Relaxed structures from a DFT study of these cases:
- (cyclopentadienyl)tris(dimethylamido)hafnium adsorbed on a full inhibitor layer of trichloro(propyl)silane (bound by Si(nPr)Cl3 → SiC3H7Cl2* + Cl*; 2.0 per nm²) on bare Cu(111)
- the reaction HfCp(NMe2)3 → C11H22HfN3* + H* (by C-H scission; HfCp(NMe2)3 = (cyclopentadienyl)tris(dimethylamido)hafnium) at a full inhibitor layer of trichloro(propyl)silane (bound by Si(nPr)Cl3 → SiC3H7Cl2* + Cl*; 2.0 per nm²) on bare Cu(111)
- the reaction [C3H7Cl2Si]* + HfCp(NMe2)3 → NMe2* + [C3H7Cl2Si]Hf(C5H5)(NMe2)2* (HfCp(NMe2)3 = (cyclopentadienyl)tris(dimethylamido)hafnium) at a full inhibitor layer of trichloro(propyl)silane (bound by Si(nPr)Cl3 → SiC3H7Cl2* + Cl*; 2.0 per nm²) on bare Cu(111)
- the reaction HfCp(NMe2)3 → Hf(C5H5)(NMe2)2* + NMe2* (HfCp(NMe2)3 = (cyclopentadienyl)tris(dimethylamido)hafnium) at a full inhibitor layer of trichloro(propyl)silane (bound by Si(nPr)Cl3 → SiC3H7Cl2* + Cl*; 2.0 per nm²) on bare Cu(111)
- (cyclopentadienyl)tris(dimethylamido)hafnium adsorbed on a full inhibitor layer of trichloro(propyl)silane (bound by Si(nPr)Cl3 → SiC3H7Cl2* + Cl*; 2.0 per nm²), less one molecule per cell, on bare Cu(111)
- the reaction HfCp(NMe2)3 → C11H22HfN3* + H* (by C-H scission; HfCp(NMe2)3 = (cyclopentadienyl)tris(dimethylamido)hafnium) at a full inhibitor layer of trichloro(propyl)silane (bound by Si(nPr)Cl3 → SiC3H7Cl2* + Cl*; 2.0 per nm²), less one molecule per cell, on bare Cu(111)

They can include metastable forms and reference structures, such as a clean host or a free molecule. Learned potentials proposed many of the starting structures, and made any amorphous part.

A slab (C9Cl9Cu108H21Si3), relaxed in r2SCAN+rVV10 with the first 54 atoms held:
150
Lattice="13.0813 0 0 -6.5407 11.3288 0 0 0 25" pbc="T T F"
Cu 2.907 0 6
Cu 7.267 0 6
Cu 11.628 0 6
Cu 0.727 1.259 6
Cu 5.087 1.259 6
Cu 9.448 1.259 6
Cu -1.454 2.518 6
Cu 2.907 2.518 6
Cu 7.267 2.518 6
Cu 0.727 3.776 6
Cu 5.087 3.776 6
Cu 9.448 3.776 6
Cu -1.454 5.035 6
Cu 2.907 5.035 6
Cu 7.267 5.035 6
Cu -3.634 6.294 6
Cu 0.727 6.294 6
Cu 5.087 6.294 6
Cu -1.454 7.553 6
Cu 2.907 7.553 6
Cu 7.267 7.553 6
Cu -3.634 8.811 6
Cu 0.727 8.811 6
Cu 5.087 8.811 6
Cu -5.814 10.07 6
Cu -1.453 10.07 6
Cu 2.907 10.07 6
Cu 1.454 0 8.056
Cu 5.814 0 8.056
Cu 10.174 0 8.056
Cu -0.727 1.259 8.056
Cu 3.634 1.259 8.056
Cu 7.994 1.259 8.056
Cu 1.454 2.518 8.056
Cu 5.814 2.518 8.056
Cu 10.174 2.518 8.056
Cu -0.727 3.776 8.056
Cu 3.634 3.776 8.056
Cu 7.994 3.776 8.056
Cu -2.907 5.035 8.056
Cu 1.454 5.035 8.056
Cu 5.814 5.035 8.056
Cu -0.727 6.294 8.056
Cu 3.634 6.294 8.056
Cu 7.994 6.294 8.056
Cu -2.907 7.553 8.056
Cu 1.454 7.553 8.056
Cu 5.814 7.553 8.056
Cu -5.087 8.811 8.056
Cu -0.727 8.811 8.056
Cu 3.634 8.811 8.056
Cu -2.907 10.07 8.056
Cu 1.454 10.07 8.056
Cu 5.814 10.07 8.056
Cu 2.178 1.232 10.098
Cu 6.525 1.23 10.086
Cu 10.901 1.245 10.125
Cu -0.017 2.523 10.122
Cu 4.367 2.498 10.116
Cu 8.726 2.506 10.083
Cu 2.176 3.773 10.096
Cu 6.534 3.781 10.118
Cu 10.902 3.771 10.129
Cu -0.024 5.027 10.069
Cu 4.352 5.019 10.098
Cu 8.717 5.016 10.119
Cu -2.199 6.271 10.128
Cu 2.18 6.266 10.106
Cu 6.527 6.285 10.121
Cu 0.002 7.523 10.091
Cu 4.365 7.538 10.107
Cu 8.706 7.533 10.094
Cu -2.187 8.804 10.078
Cu 2.186 8.81 10.101
Cu 6.534 8.785 10.115
Cu -4.364 10.07 10.107
Cu -0.019 10.051 10.076
Cu 4.343 10.07 10.084
Cu -2.201 11.325 10.089
Cu 2.189 11.318 10.131
Cu 6.52 11.314 10.093
Cu 9.411 1.203 12.149
Cu 0.722 1.254 12.098
Cu 2.872 2.479 12.087
Cu 7.244 2.467 12.064
Cu 5.081 3.705 12.144
Cu 9.429 3.777 12.133
Cu 7.246 4.979 12.149
Cu 0.725 6.266 12.144
Cu 5.051 6.309 12.147
Cu 2.875 7.546 12.103
Cu -1.449 7.577 12.1
Cu -3.628 8.812 12.092
Cu 0.704 8.785 12.092
Cu 5.053 8.827 12.147
Cu -5.809 10.061 12.109
Cu -1.475 10.066 12.125
Cu 0.711 11.277 12.097
Cu 5.078 1.212 12.189
Cu -1.419 2.501 12.183
Cu 0.715 3.801 12.154
Cu 2.883 5 12.174
Cu -1.436 5.057 12.2
Cu -3.598 6.314 12.157
Cu 7.234 7.591 12.182
Cu 2.892 10.035 12.22
Cu -3.648 11.311 12.23
Cu 5.102 11.287 12.166
Cl 10.037 2.496 13.979
Cl 4.433 4.922 14.009
Cl 8.002 6.215 13.989
Si 0.424 5.056 14.231
Si -1.838 10.909 14.237
Si 4.567 9.652 14.254
Cl 2.588 10.27 14.823
Cl 5.732 1.339 14.871
Cl -1.558 5.495 14.879
Cl -3.813 11.321 14.926
H 0.341 2.746 14.977
H 1.986 3.36 15.01
Cl 1.472 6.724 15.038
Cl 5.733 11.276 14.97
H 4.344 7.401 15.11
H -0.214 9.3 15.051
H -1.843 8.674 15.161
C 0.953 3.601 15.295
H 5.984 7.985 15.282
C 4.934 8.259 15.447
C -1.228 9.557 15.383
C 0.849 3.795 16.809
C 4.67 8.531 16.928
C -1.24 9.861 16.881
H -0.186 4.025 17.078
H 1.45 4.659 17.109
H 3.618 8.797 17.067
H -0.624 10.742 17.08
H -2.257 10.112 17.197
H 0.716 1.682 17.282
H 2.359 2.323 17.315
H 5.256 9.393 17.261
H 0.307 8.436 17.407
H 4.421 6.445 17.458
H -1.326 7.784 17.508
C 1.318 2.552 17.556
H 6.063 7.047 17.682
C -0.721 8.676 17.689
C 5.007 7.31 17.777
H 1.242 2.689 18.637
H 4.796 7.492 18.832
H -0.74 8.89 18.759

A slab (C9Cl9Cu108H21Si3), relaxed in r2SCAN+rVV10 with the first 54 atoms held:
150
Lattice="13.0813 0 0 -6.5407 11.3288 0 0 0 25" pbc="T T F"
Cu 2.907 0 6
Cu 7.267 0 6
Cu 11.628 0 6
Cu 0.727 1.259 6
Cu 5.087 1.259 6
Cu 9.448 1.259 6
Cu -1.454 2.518 6
Cu 2.907 2.518 6
Cu 7.267 2.518 6
Cu 0.727 3.776 6
Cu 5.087 3.776 6
Cu 9.448 3.776 6
Cu -1.454 5.035 6
Cu 2.907 5.035 6
Cu 7.267 5.035 6
Cu -3.634 6.294 6
Cu 0.727 6.294 6
Cu 5.087 6.294 6
Cu -1.454 7.553 6
Cu 2.907 7.553 6
Cu 7.267 7.553 6
Cu -3.634 8.811 6
Cu 0.727 8.811 6
Cu 5.087 8.811 6
Cu -5.814 10.07 6
Cu -1.453 10.07 6
Cu 2.907 10.07 6
Cu 1.454 0 8.056
Cu 5.814 0 8.056
Cu 10.174 0 8.056
Cu -0.727 1.259 8.056
Cu 3.634 1.259 8.056
Cu 7.994 1.259 8.056
Cu 1.454 2.518 8.056
Cu 5.814 2.518 8.056
Cu 10.174 2.518 8.056
Cu -0.727 3.776 8.056
Cu 3.634 3.776 8.056
Cu 7.994 3.776 8.056
Cu -2.907 5.035 8.056
Cu 1.454 5.035 8.056
Cu 5.814 5.035 8.056
Cu -0.727 6.294 8.056
Cu 3.634 6.294 8.056
Cu 7.994 6.294 8.056
Cu -2.907 7.553 8.056
Cu 1.454 7.553 8.056
Cu 5.814 7.553 8.056
Cu -5.087 8.811 8.056
Cu -0.727 8.811 8.056
Cu 3.634 8.811 8.056
Cu -2.907 10.07 8.056
Cu 1.454 10.07 8.056
Cu 5.814 10.07 8.056
Cu 2.177 1.24 10.137
Cu 6.539 1.239 10.137
Cu 10.893 1.233 10.109
Cu 0.003 2.508 10.107
Cu 4.351 2.505 10.092
Cu 8.716 2.507 10.063
Cu 6.525 3.746 10.124
Cu -2.175 3.772 10.099
Cu 2.168 3.757 10.11
Cu -0.011 5.033 10.071
Cu 4.367 5.018 10.109
Cu 8.71 5.015 10.085
Cu -2.181 6.271 10.096
Cu 2.162 6.276 10.101
Cu 6.54 6.287 10.088
Cu 0 7.532 10.096
Cu 4.353 7.54 10.068
Cu 8.705 7.55 10.134
Cu -2.192 8.808 10.086
Cu 2.184 8.797 10.082
Cu 6.535 8.791 10.137
Cu -4.372 10.059 10.113
Cu -0.01 10.071 10.135
Cu 4.371 10.059 10.12
Cu -2.185 11.321 10.111
Cu 2.165 11.312 10.084
Cu 6.536 11.319 10.09
Cu 0.701 1.299 12.148
Cu 5.117 1.254 12.132
Cu 9.433 1.257 12.122
Cu 11.597 2.519 12.106
Cu 9.458 3.772 12.103
Cu 2.896 5.048 12.103
Cu 7.27 5.013 12.104
Cu 5.071 6.291 12.129
Cu 9.45 6.251 12.098
Cu -1.452 7.523 12.079
Cu 2.88 7.53 12.104
Cu 0.739 8.777 12.098
Cu 2.899 10.044 12.098
Cu 7.233 10.03 12.129
Cu -3.645 11.325 12.144
Cu 2.857 2.547 12.15
Cu 7.319 2.508 12.161
Cu 0.682 3.818 12.154
Cu 5.094 3.792 12.172
Cu -1.45 5.024 12.2
Cu 0.71 6.275 12.207
Cu 7.26 7.506 12.222
Cu -3.65 8.741 12.154
Cu 5.043 8.757 12.158
Cu -1.406 10.035 12.153
Cu 0.752 11.299 12.23
Cu 5.044 11.32 12.171
Cl 4.275 2.401 14.002
Cl -2.891 10.014 13.975
Cl -6.422 11.327 14.001
Si 0.031 4.918 14.241
Si 8.602 1.413 14.252
Si 5.345 7.025 14.269
Cl 7.357 7.517 14.818
Cl 0.653 11.239 14.838
Cl 4.279 8.747 14.931
H 0.405 2.642 15.013
Cl 7.675 3.195 14.955
H 1.892 3.558 15.007
Cl -1.955 5.048 15
Cl 0.885 6.739 14.96
H 10.53 0.241 15.13
H 10.75 1.977 15.208
H 5.32 4.778 15.184
C 0.838 3.605 15.31
H 3.76 5.561 15.339
C 10.036 1.172 15.431
C 4.838 5.71 15.498
C 0.732 3.786 16.826
C 9.703 1.141 16.921
C 5.135 5.997 16.969
H 8.969 0.354 17.117
H -0.321 3.83 17.119
H 1.17 4.747 17.115
H 6.213 6.126 17.103
H 9.235 2.085 17.215
H 0.998 1.683 17.291
H 2.494 2.611 17.297
H 4.669 6.941 17.266
H 4.892 11.286 17.479
H 11.683 1.698 17.604
C 1.435 2.648 17.559
H 5.086 3.916 17.576
C 10.955 0.899 17.758
H 3.552 4.761 17.784
C 4.636 4.869 17.864
H 1.357 2.766 18.642
H 10.72 0.859 18.823
H 4.879 5.056 18.912

A slab (C20Cl9Cu108H44HfN3Si3), relaxed in r2SCAN+rVV10 with the first 54 atoms held:
188
Lattice="13.0813 0 0 -6.5407 11.3288 0 0 0 30" pbc="T T F"
Cu 2.907 0 6
Cu 7.267 0 6
Cu 11.628 0 6
Cu 0.727 1.259 6
Cu 5.087 1.259 6
Cu 9.448 1.259 6
Cu -1.454 2.518 6
Cu 2.907 2.518 6
Cu 7.267 2.518 6
Cu 0.727 3.776 6
Cu 5.087 3.776 6
Cu 9.448 3.776 6
Cu -1.454 5.035 6
Cu 2.907 5.035 6
Cu 7.267 5.035 6
Cu -3.634 6.294 6
Cu 0.727 6.294 6
Cu 5.087 6.294 6
Cu -1.454 7.553 6
Cu 2.907 7.553 6
Cu 7.267 7.553 6
Cu -3.634 8.811 6
Cu 0.727 8.811 6
Cu 5.087 8.811 6
Cu -5.814 10.07 6
Cu -1.453 10.07 6
Cu 2.907 10.07 6
Cu 1.454 0 8.056
Cu 5.814 0 8.056
Cu 10.174 0 8.056
Cu -0.727 1.259 8.056
Cu 3.634 1.259 8.056
Cu 7.994 1.259 8.056
Cu 1.454 2.518 8.056
Cu 5.814 2.518 8.056
Cu 10.174 2.518 8.056
Cu -0.727 3.776 8.056
Cu 3.634 3.776 8.056
Cu 7.994 3.776 8.056
Cu -2.907 5.035 8.056
Cu 1.454 5.035 8.056
Cu 5.814 5.035 8.056
Cu -0.727 6.294 8.056
Cu 3.634 6.294 8.056
Cu 7.994 6.294 8.056
Cu -2.907 7.553 8.056
Cu 1.454 7.553 8.056
Cu 5.814 7.553 8.056
Cu -5.087 8.811 8.056
Cu -0.727 8.811 8.056
Cu 3.634 8.811 8.056
Cu -2.907 10.07 8.056
Cu 1.454 10.07 8.056
Cu 5.814 10.07 8.056
Cu -0.008 2.515 10.046
Cu 2.194 1.244 10.121
Cu 6.528 1.244 10.095
Cu 10.908 1.252 10.115
Cu 4.35 2.501 10.119
Cu 8.711 2.494 10.077
Cu -2.166 3.787 10.141
Cu 2.17 3.76 10.101
Cu 6.512 3.755 10.125
Cu -0.017 5.014 10.124
Cu 4.361 5.03 10.102
Cu 8.706 5.012 10.072
Cu -2.176 6.285 10.112
Cu 2.182 6.276 10.096
Cu 6.539 6.28 10.067
Cu -0.025 7.543 10.1
Cu 4.362 7.546 10.107
Cu 8.699 7.551 10.116
Cu -2.175 8.779 10.14
Cu 2.177 8.816 10.106
Cu 6.519 8.787 10.119
Cu -4.359 10.058 10.084
Cu -0.026 10.066 10.123
Cu 4.348 10.063 10.11
Cu -2.181 11.306 10.127
Cu 2.172 11.304 10.099
Cu 6.519 11.31 10.075
Cu 0.701 1.216 12.066
Cu 9.432 1.259 12.091
Cu 7.266 2.506 12.143
Cu 9.419 3.765 12.09
Cu 7.246 5.016 12.126
Cu 2.889 5.065 12.13
Cu 9.371 6.245 12.058
Cu 0.77 6.285 12.079
Cu 5.128 6.305 12.132
Cu 2.897 7.545 12.117
Cu -3.687 8.735 12.124
Cu 0.729 8.795 12.115
Cu 7.251 10.061 12.078
Cu 11.653 0.038 12.175
Cu 5.101 1.236 12.158
Cu 2.877 2.469 12.168
Cu 11.606 2.521 12.162
Cu 0.697 3.757 12.151
Cu 5.103 3.763 12.163
Cu -1.446 7.512 12.236
Cu 7.225 7.53 12.212
Cu 5.064 8.807 12.169
Cu -1.425 10.027 12.198
Cu 2.866 10.058 12.181
Cu -3.661 11.321 12.168
Cu 0.724 11.314 12.162
Cu -1.484 5.02 12.278
N -1.467 6.297 13.814
Si 0.339 2.364 13.985
Cl 3.557 3.839 13.994
Cl -3.025 9.893 13.998
Cl 4.339 10.234 14.02
H -3.586 6.279 14.123
H 0.654 6.324 14.15
Si 7.262 0.641 14.328
Si 5.755 6.542 14.342
Cl 8.328 2.467 14.729
C -2.64 6.335 14.687
C -0.301 6.266 14.7
Cl 7.084 8.118 14.921
H 1.376 8.967 14.86
Cl 5.322 1.176 15.001
Cl -1.508 2.738 14.969
H 6.03 4.202 15.014
H 2.385 1.567 15.072
H -5.689 10.937 15.083
Cl 3.894 7.098 15.173
H 7.476 5.145 15.308
H -0.279 5.345 15.294
H -2.672 7.273 15.257
C 1.352 1.679 15.412
C 6.385 5.148 15.43
H -2.63 5.494 15.395
H -0.318 7.117 15.391
H -0.121 9.375 15.684
C 1.377 10.93 15.742
H 2.467 11.021 15.737
C 0.971 9.463 15.755
C 0.822 0.328 15.908
H -0.231 0.408 16.196
H 1.35 2.428 16.216
H 7.561 0.109 16.648
H -3.849 11.009 16.792
C 6.012 5.232 16.912
H 4.931 5.349 17.011
H 1.261 7.69 17.001
C 1.48 8.76 17.008
H -3.924 6.889 17.088
H 2.562 8.875 17.095
C -4.898 11.126 17.078
H 5.93 3.101 17.281
H -1.701 7.91 17.252
H 9.804 3.271 17.386
H 6.461 6.126 17.356
H -5.271 10.153 17.406
H 7.517 3.794 17.561
H -0.893 2.096 17.664
C 6.447 3.981 17.67
Cl 0.86 4.843 17.806
H 1.602 0.485 17.927
H 1.027 9.197 17.903
H 8.759 5.501 18.109
C 9.281 6.455 18.09
C 10.327 3.117 18.319
C -1.682 7.548 18.289
N -2.406 6.289 18.428
C 11.581 2.49 18.464
H -0.629 7.435 18.574
H 6.22 4.065 18.735
H 8.779 7.136 18.793
H -2.113 8.331 18.928
Hf -1.14 4.896 19.144
C 9.894 3.53 19.606
C -1.153 2.514 19.837
H 8.972 4.042 19.833
H -0.242 2.12 20.266
C 10.879 3.146 20.546
N -0.506 5.787 20.848
H 1.038 4.358 20.951
H -1.952 7.282 21.09
H 10.845 3.323 21.61
C 0.582 5.146 21.559
C -1.119 6.834 21.632
H 1.38 5.865 21.793
H -0.398 7.629 21.871
H 0.249 4.695 22.507
H -1.505 6.451 22.59

A slab (C20Cl9Cu108H44HfN3Si3), relaxed in r2SCAN+rVV10 with the first 54 atoms held:
188
Lattice="13.0813 0 0 -6.5407 11.3288 0 0 0 30" pbc="T T F"
Cu 2.907 0 6
Cu 7.267 0 6
Cu 11.628 0 6
Cu 0.727 1.259 6
Cu 5.087 1.259 6
Cu 9.448 1.259 6
Cu -1.454 2.518 6
Cu 2.907 2.518 6
Cu 7.267 2.518 6
Cu 0.727 3.776 6
Cu 5.087 3.776 6
Cu 9.448 3.776 6
Cu -1.454 5.035 6
Cu 2.907 5.035 6
Cu 7.267 5.035 6
Cu -3.634 6.294 6
Cu 0.727 6.294 6
Cu 5.087 6.294 6
Cu -1.454 7.553 6
Cu 2.907 7.553 6
Cu 7.267 7.553 6
Cu -3.634 8.811 6
Cu 0.727 8.811 6
Cu 5.087 8.811 6
Cu -5.814 10.07 6
Cu -1.453 10.07 6
Cu 2.907 10.07 6
Cu 1.454 0 8.056
Cu 5.814 0 8.056
Cu 10.174 0 8.056
Cu -0.727 1.259 8.056
Cu 3.634 1.259 8.056
Cu 7.994 1.259 8.056
Cu 1.454 2.518 8.056
Cu 5.814 2.518 8.056
Cu 10.174 2.518 8.056
Cu -0.727 3.776 8.056
Cu 3.634 3.776 8.056
Cu 7.994 3.776 8.056
Cu -2.907 5.035 8.056
Cu 1.454 5.035 8.056
Cu 5.814 5.035 8.056
Cu -0.727 6.294 8.056
Cu 3.634 6.294 8.056
Cu 7.994 6.294 8.056
Cu -2.907 7.553 8.056
Cu 1.454 7.553 8.056
Cu 5.814 7.553 8.056
Cu -5.087 8.811 8.056
Cu -0.727 8.811 8.056
Cu 3.634 8.811 8.056
Cu -2.907 10.07 8.056
Cu 1.454 10.07 8.056
Cu 5.814 10.07 8.056
Cu 6.526 1.259 10.047
Cu 8.716 0.005 10.099
Cu 2.196 1.246 10.102
Cu 10.885 1.24 10.099
Cu -0.016 2.516 10.093
Cu 4.354 2.498 10.113
Cu 8.725 2.502 10.14
Cu 6.549 3.742 10.107
Cu 2.178 3.767 10.085
Cu 10.886 3.755 10.112
Cu -0.025 5.016 10.108
Cu 4.351 5.029 10.103
Cu 8.708 5.022 10.074
Cu -2.187 6.28 10.134
Cu 2.193 6.278 10.109
Cu 6.526 6.278 10.087
Cu -0.008 7.549 10.085
Cu 8.714 7.519 10.085
Cu 4.359 7.561 10.081
Cu -2.172 8.808 10.094
Cu 2.164 8.785 10.121
Cu -4.369 10.067 10.101
Cu -0.005 10.058 10.091
Cu 4.368 10.051 10.116
Cu 6.536 11.302 10.108
Cu 6.544 8.822 10.156
Cu -2.196 11.295 10.151
Cu 0.709 1.277 12.033
Cu -3.629 8.746 12.033
Cu 7.252 0.006 12.087
Cu 5.082 1.225 12.144
Cu 2.923 2.505 12.136
Cu 11.609 2.516 12.126
Cu 0.7 3.778 12.126
Cu 5.117 3.769 12.108
Cu 7.231 5.016 12.117
Cu 0.721 6.287 12.059
Cu 5.084 6.305 12.132
Cu -1.47 7.503 12.138
Cu 7.267 7.516 12.105
Cu 2.885 10.056 12.091
Cu 5.091 11.267 12.126
Cu 9.418 1.235 12.217
Cu 7.29 2.511 12.215
Cu 9.405 3.804 12.16
Cu -1.469 5.014 12.202
Cu 2.938 5.034 12.154
Cu 9.412 6.261 12.176
Cu 2.918 7.541 12.187
Cu 0.757 8.806 12.155
Cu 5.093 8.784 12.215
Cu -1.446 10.075 12.2
Cu -3.631 11.319 12.224
Cu -5.782 10.041 12.275
N -4.703 10.787 13.805
Si 6.653 1.167 14.005
Cl 11.091 1.197 14.013
Cl 2.114 3.815 14
Cl -0.73 8.624 14.033
H 0.787 1.299 14.099
H -3.564 9.018 14.132
Si 4.487 7.114 14.22
Si 9.727 4.616 14.278
C 1.264 0.489 14.668
C -4.05 9.825 14.694
Cl -1.3 4.847 14.833
Cl 2.44 7.279 14.812
H 1.974 10.101 14.769
Cl 4.986 2.195 14.877
Cl 8.952 6.518 14.879
H 4.875 4.868 15.048
Cl 5.262 8.968 14.96
H 0.489 0.063 15.32
H 2.04 0.948 15.294
H 6.278 5.898 15.271
H -3.278 10.317 15.3
H 9.21 2.483 15.356
C 5.19 5.853 15.41
H -4.779 9.362 15.374
H 7.898 3.646 15.51
H 9.324 0.105 15.558
C 7.175 0.268 15.57
C 8.985 3.521 15.618
C 1.913 10.778 15.631
H -0.239 10.958 15.773
H 7.152 1.022 16.366
C 4.827 6.018 16.885
H -0.799 7.909 16.923
H -2.448 8.539 16.851
C 1.985 9.971 16.922
H 3.751 5.87 17.014
H 1.173 9.241 16.965
H 2.929 9.429 16.999
C 9.422 3.815 17.053
H 10.513 3.764 17.121
H -2.185 6.815 17.106
H 5.042 7.041 17.212
H 7.369 7.737 17.153
H 9.144 4.84 17.321
C -1.801 7.811 17.359
H 6.797 10.109 17.415
H 5.361 3.998 17.466
H 6.674 5.168 17.634
Cl 4.308 0.134 17.807
H 9.122 1.81 17.816
C 5.596 5.027 17.752
H 1.886 10.624 17.793
C 8.805 2.832 18.043
H 7.714 2.859 18.002
C 7.841 7.786 18.146
H 8.641 7.044 18.176
N -4.72 9.106 18.415
C -5.769 10.107 18.386
H -5.358 11.111 18.532
H 5.354 5.149 18.81
N -1.785 8.026 18.803
H 7.074 7.491 18.88
H 9.109 3.056 19.068
H 0.083 7.094 19.068
Hf -2.925 9.631 19.195
H 6.55 9.932 19.162
H -1.315 6.033 19.285
C -0.944 7.054 19.457
H -0.908 7.226 20.531
H 2.299 0.523 20.946
H 4.979 0.581 20.945
C -3.591 11.012 21.142
C -2.174 11.046 21.152
C -4.002 9.687 21.424
C -1.71 9.744 21.424
H -5.021 9.336 21.481
H -0.676 9.439 21.467
C -2.839 8.899 21.583
H -2.818 7.84 21.788

A slab (C17Cl6Cu108H37HfN3Si2), relaxed in r2SCAN+rVV10 with the first 54 atoms held:
174
Lattice="13.0813 0 0 -6.5407 11.3288 0 0 0 27.5" pbc="T T F"
Cu 2.907 0 6
Cu 7.267 0 6
Cu 11.628 0 6
Cu 0.727 1.259 6
Cu 5.087 1.259 6
Cu 9.448 1.259 6
Cu -1.454 2.518 6
Cu 2.907 2.518 6
Cu 7.267 2.518 6
Cu 0.727 3.776 6
Cu 5.087 3.776 6
Cu 9.448 3.776 6
Cu -1.454 5.035 6
Cu 2.907 5.035 6
Cu 7.267 5.035 6
Cu -3.634 6.294 6
Cu 0.727 6.294 6
Cu 5.087 6.294 6
Cu -1.454 7.553 6
Cu 2.907 7.553 6
Cu 7.267 7.553 6
Cu -3.634 8.811 6
Cu 0.727 8.811 6
Cu 5.087 8.811 6
Cu -5.814 10.07 6
Cu -1.453 10.07 6
Cu 2.907 10.07 6
Cu 1.454 0 8.055
Cu 5.814 0 8.055
Cu 10.174 0 8.055
Cu -0.727 1.259 8.055
Cu 3.634 1.259 8.055
Cu 7.994 1.259 8.055
Cu 1.454 2.518 8.055
Cu 5.814 2.518 8.055
Cu 10.174 2.518 8.055
Cu -0.727 3.776 8.055
Cu 3.634 3.776 8.055
Cu 7.994 3.776 8.055
Cu -2.907 5.035 8.055
Cu 1.454 5.035 8.055
Cu 5.814 5.035 8.055
Cu -0.727 6.294 8.055
Cu 3.634 6.294 8.055
Cu 7.994 6.294 8.055
Cu -2.907 7.553 8.055
Cu 1.454 7.553 8.055
Cu 5.814 7.553 8.055
Cu -5.087 8.811 8.055
Cu -0.727 8.811 8.055
Cu 3.634 8.811 8.055
Cu -2.907 10.07 8.055
Cu 1.454 10.07 8.055
Cu 5.814 10.07 8.055
Cu 6.53 1.24 10.107
Cu 10.897 1.249 10.102
Cu 2.172 1.253 10.075
Cu -0.019 2.514 10.107
Cu 4.352 2.502 10.095
Cu 8.717 2.494 10.101
Cu 2.158 3.765 10.094
Cu 6.534 3.763 10.079
Cu 10.902 3.756 10.121
Cu -0.011 5.035 10.095
Cu 4.356 5.023 10.087
Cu 8.72 5.04 10.104
Cu -2.19 6.275 10.12
Cu 2.163 6.269 10.103
Cu 6.536 6.29 10.089
Cu -0.014 7.526 10.132
Cu 4.366 7.541 10.09
Cu 8.708 7.545 10.123
Cu -2.183 8.802 10.107
Cu 2.178 8.794 10.078
Cu 6.542 8.809 10.078
Cu -4.372 10.043 10.126
Cu -0.009 10.061 10.104
Cu 4.376 10.056 10.112
Cu -2.179 11.313 10.102
Cu 2.185 11.326 10.102
Cu 6.528 11.31 10.12
Cu 2.899 0.015 12.092
Cu 0.753 1.258 12.093
Cu 5.074 1.271 12.15
Cu 2.901 2.511 12.123
Cu 7.242 2.523 12.12
Cu 5.08 3.759 12.12
Cu 9.407 3.777 12.107
Cu 2.921 5.005 12.118
Cu 7.238 5.016 12.115
Cu 5.067 6.246 12.126
Cu -1.411 7.533 12.136
Cu 2.906 7.525 12.103
Cu 0.741 8.808 12.105
Cu 2.898 10.023 12.079
Cu 0.751 11.327 12.135
Cu 9.408 1.268 12.162
Cu -1.441 2.496 12.18
Cu 0.724 3.774 12.161
Cu -1.448 4.991 12.163
Cu 0.752 6.274 12.207
Cu 9.395 6.253 12.166
Cu 7.193 7.552 12.156
Cu -3.655 8.838 12.152
Cu 5.088 8.768 12.159
Cu -1.446 10.097 12.152
Cu 7.259 10.065 12.2
Cu 5.087 11.292 12.153
Cl 10.798 1.096 14.046
Cl -2.827 7.61 13.995
Si 6.373 8.452 14.235
Si 0.222 4.376 14.304
H 2.564 2.307 14.437
H 5.856 5.676 14.457
H -0.33 8.781 14.693
C -0.327 9.862 14.711
H -2.51 10.353 14.693
C -1.485 10.696 14.71
C 5.488 0.712 14.869
H 4.845 1.577 14.94
H 3.281 4.666 14.884
H 8.092 4.688 14.939
Cl -5.789 10.274 14.909
H 1.839 10.374 14.931
C 0.81 10.699 14.859
C 6.902 0.712 14.954
Cl -1.783 4.495 14.996
Cl 0.927 6.31 14.95
Cl 4.368 8.687 14.957
H 7.54 1.577 15.074
H 8.104 7.086 15.255
C 2.401 2.752 15.436
C 6.334 5.843 15.438
H 0.286 2.285 15.48
C 7.038 7.203 15.47
C 0.938 3.164 15.563
H 4.419 3.544 15.613
H 6.779 3.729 15.627
C 3.385 3.892 15.651
C 7.294 4.69 15.69
H 2.606 1.944 16.15
H 5.513 5.835 16.16
H 0.746 3.61 16.547
H 6.965 7.67 16.458
H -3.532 8.751 16.521
H 3.227 4.371 16.622
H 7.764 4.766 16.674
H 1.465 8.607 16.768
H -3.437 10.474 16.911
Hf -0.551 10.791 17.108
H 2.952 9.433 17.263
C -3.224 9.47 17.294
H -1.766 7.225 17.41
H 7.008 2.185 17.491
C 1.95 9.133 17.597
N -1.826 9.325 17.647
H 5.524 3.134 17.683
N 1.167 10.27 18.037
C 6.108 2.303 18.103
N 5.346 1.072 18.156
C -1.538 8.001 18.157
H -3.873 9.319 18.169
H -0.485 7.916 18.429
H 2.077 8.402 18.409
H 3.49 1.992 18.59
H 9.35 0.006 18.84
H 3.616 0.277 19.036
C 4.166 1.216 18.982
H 6.439 2.609 19.107
H -2.138 7.783 19.052
C 1.819 10.957 19.134
H 7.756 0.47 19.475
H 4.434 1.509 20.007
H 1.968 10.281 19.987
